Relaxed crystal structures

Sr2H2(BH4)I (Pmm2), relaxed in r2SCAN:
{"group": "Pmm2", "cell": {"a": 4.296, "b": 4.293, "c": 8.143}, "sites": [["Sr", "1a", 0, 0, 0], ["Sr", "1d", 0.5, 0.5, 0.3349], ["H", "1c", 0.5, 0, 0.1701], ["H", "1b", 0, 0.5, 0.1971], ["I", "1a", 0, 0, 0.5378], ["B", "1d", 0.5, 0.5, 0.8886], ["H", "2f", 0.2755, 0.5, 0.98], ["H", "2h", 0.5, 0.2671, 0.8046]]}

Sr2H2(BH4)I (R3m), relaxed in r2SCAN:
{"group": "R3m", "cell": {"a": 4.452, "c": 29.562}, "sites": [["Sr", "3a", 0, 0, 0.7182], ["Sr", "3a", 0, 0, 0.2732], ["H", "3a", 0, 0, 0.637], ["H", "3a", 0, 0, 0.3577], ["I", "3a", 0, 0, 0.1192], ["B", "3a", 0, 0, 0.9002], ["H", "3a", 0, 0, 0.9423], ["H", "9b", 0.8503, 0.1497, 0.8876]]}

Sr2H2(BH4)I (R3m), relaxed in r2SCAN:
{"group": "R3m", "cell": {"a": 4.467, "c": 30.921}, "sites": [["Sr", "3a", 0, 0, 0.3833], ["Sr", "3a", 0, 0, 0.6102], ["H", "3a", 0, 0, 0.3026], ["H", "3a", 0, 0, 0.6902], ["I", "3a", 0, 0, 0.1132], ["B", "3a", 0, 0, 0.8942], ["H", "3a", 0, 0, 0.9347], ["H", "9b", 0.853, 0.147, 0.8808]]}

Sr2H2(BH4)I (R3m), relaxed in r2SCAN:
{"group": "R3m", "cell": {"a": 4.432, "c": 32.229}, "sites": [["Sr", "3a", 0, 0, 0.7165], ["Sr", "3a", 0, 0, 0.2788], ["H", "3a", 0, 0, 0.6407], ["H", "3a", 0, 0, 0.3559], ["I", "3a", 0, 0, 0.111], ["B", "3a", 0, 0, 0.8959], ["H", "3a", 0, 0, 0.8587], ["H", "9b", 0.85, 0.15, 0.909]]}

Sr2H2(BH4)Br (R3m), relaxed in r2SCAN:
{"group": "R3m", "cell": {"a": 4.408, "c": 28.054}, "sites": [["Sr", "3a", 0, 0, 0.7255], ["Sr", "3a", 0, 0, 0.2742], ["H", "3a", 0, 0, 0.6396], ["H", "3a", 0, 0, 0.3629], ["Br", "3a", 0, 0, 0.1183], ["B", "3a", 0, 0, 0.8978], ["H", "3a", 0, 0, 0.942], ["H", "9b", 0.8487, 0.1513, 0.8846]]}

Sr2(BH4)I3 (P3m1), relaxed in r2SCAN:
{"group": "P3m1", "cell": {"a": 4.695, "c": 13.704}, "sites": [["Sr", "1a", 0, 0, 0], ["I", "1b", "1/3", "2/3", 0.1412], ["I", "1c", "2/3", "1/3", 0.4057], ["Sr", "1b", "1/3", "2/3", 0.5383], ["I", "1a", 0, 0, 0.6756], ["B", "1c", "2/3", "1/3", 0.9175], ["H", "1c", "2/3", "1/3", 0.007], ["H", "3d", 0.5246, 0.4754, 0.8888]]}

Sr2(BH4)I3 (P3m1), relaxed in r2SCAN:
{"group": "P3m1", "cell": {"a": 4.604, "c": 14.173}, "sites": [["Sr", "1a", 0, 0, 0], ["I", "1b", "1/3", "2/3", 0.1391], ["I", "1a", 0, 0, 0.3974], ["Sr", "1c", "2/3", "1/3", 0.5364], ["I", "1a", 0, 0, 0.6797], ["B", "1c", "2/3", "1/3", 0.9171], ["H", "1c", "2/3", "1/3", 0.0038], ["H", "3d", 0.5218, 0.4782, 0.8896]]}

Sr2(BH4)I3 (P3m1), relaxed in LDA:
{"group": "P3m1", "cell": {"a": 4.449, "c": 13.207}, "sites": [["Sr", "1a", 0, 0, 0], ["I", "1b", "1/3", "2/3", 0.1488], ["I", "1a", 0, 0, 0.3912], ["Sr", "1c", "2/3", "1/3", 0.5378], ["I", "1a", 0, 0, 0.6893], ["B", "1c", "2/3", "1/3", 0.9162], ["H", "1c", "2/3", "1/3", 0.0098], ["H", "3d", 0.5158, 0.4842, 0.8863]]}

Sr2(BH4)I3 (R3m), relaxed in r2SCAN:
{"group": "R3m", "cell": {"a": 4.604, "c": 42.478}, "sites": [["Sr", "3a", 0, 0, 0], ["I", "3a", 0, 0, 0.3798], ["I", "3a", 0, 0, 0.7991], ["Sr", "3a", 0, 0, 0.5121], ["I", "3a", 0, 0, 0.8932], ["B", "3a", 0, 0, 0.639], ["H", "3a", 0, 0, 0.6679], ["H", "9b", 0.8552, 0.1448, 0.6299]]}

Sr2(BH4)I3 (Pm), relaxed in LDA:
{"group": "Pm", "cell": {"a": 7.113, "b": 4.537, "c": 7.353, "beta": 94.26}, "sites": [["Sr", "1a", 0, 0, 0], ["Sr", "1b", 0.4528, 0.5, 0.46], ["B", "1a", 0.2521, 0, 0.3345], ["H", "1a", 0.405, 0, 0.2652], ["H", "1a", 0.2762, 0, 0.5019], ["H", "2c", 0.1623, 0.2232, 0.2891], ["I", "1a", 0.7407, 0, 0.6261], ["I", "1b", 0.739, 0.5, 0.1421], ["I", "1b", 0.2546, 0.5, 0.8411]]}

Sr2(BH4)I3 (Pm), relaxed in r2SCAN:
{"group": "Pm", "cell": {"a": 7.381, "b": 4.699, "c": 7.649, "beta": 93.98}, "sites": [["Sr", "1a", 0, 0, 0], ["Sr", "1b", 0.458, 0.5, 0.4637], ["B", "1a", 0.269, 0, 0.3254], ["H", "1a", 0.4227, 0, 0.2747], ["H", "1a", 0.2741, 0, 0.4855], ["H", "2c", 0.1889, 0.2144, 0.2728], ["I", "1a", 0.731, 0, 0.6396], ["I", "1b", 0.7511, 0.5, 0.1527], ["I", "1b", 0.2443, 0.5, 0.834]]}
